Relaxed structures from a DFT study of a free-standing (011) film of 4 cation layers cut from polar orthorhombic (Pca21) ZrO2; polar axis c, with 1 × (OH⁻ added on the positive face and H⁺ added on the negative face) per 38 Å² cell

They can include metastable forms, forms that only their symmetry keeps from distorting, and reference structures, such as a clean host or a free molecule. Many lattices were held, and may come from another functional. Learned potentials proposed many of the starting structures, and made any amorphous part.

A film (2 H, 17 O and 8 Zr atoms), relaxed in r2SCAN+rVV10:
27
Lattice="5.2732 0 0 0 7.1749 0 0 0 22.7" pbc="T T F"
H 0.348 6.189 6.996
O 0.063 6.842 7.633
Zr 0.206 0.172 9.501
O 4.147 1.761 9.472
O 1.425 1.855 9.509
O 0.947 5.29 9.899
O 3.632 4.401 9.959
Zr 0.112 3.398 10.107
Zr 2.846 1.706 11.065
O 4.032 6.959 11.053
Zr 2.527 5.357 11.242
O 1.382 0.151 11.398
O 1.696 3.386 11.723
O 4.53 2.719 11.849
O 3.916 5.177 12.948
Zr 5.137 7.053 12.912
O 3.306 0.929 13.229
O 1.312 5.469 13.206
Zr 0.113 3.618 13.532
O 0.698 1.53 13.853
Zr 2.758 5.265 14.719
Zr 2.462 1.673 14.824
O 3.911 3.309 14.873
O 4.746 6.218 14.955
O 1.503 3.651 15.095
H 5.227 6.587 15.704
O 2.254 7.019 15.668

A film (2 H, 17 O and 8 Zr atoms), relaxed in r2SCAN+rVV10:
27
Lattice="5.2732 0 0 0 7.1749 0 0 0 22.9" pbc="T T F"
H 4.871 7.123 7.002
O 5.2 6.771 7.828
Zr 0.125 0.122 9.693
O 4.075 1.721 9.659
O 1.347 1.803 9.7
O 0.874 5.263 10.102
O 3.563 4.362 10.16
Zr 0.043 3.363 10.294
O 3.969 6.925 11.249
Zr 2.777 1.669 11.258
Zr 2.459 5.324 11.442
O 1.326 0.118 11.611
O 1.628 3.349 11.91
O 4.467 2.681 12.037
O 3.852 5.142 13.143
Zr 5.078 7.018 13.108
O 3.247 0.898 13.427
O 1.247 5.428 13.402
Zr 0.049 3.58 13.726
O 0.635 1.496 14.049
Zr 2.697 5.227 14.915
Zr 2.399 1.637 15.02
O 3.848 3.276 15.068
O 4.682 6.185 15.151
O 1.44 3.615 15.289
H 5.173 6.548 15.898
O 2.187 6.981 15.861
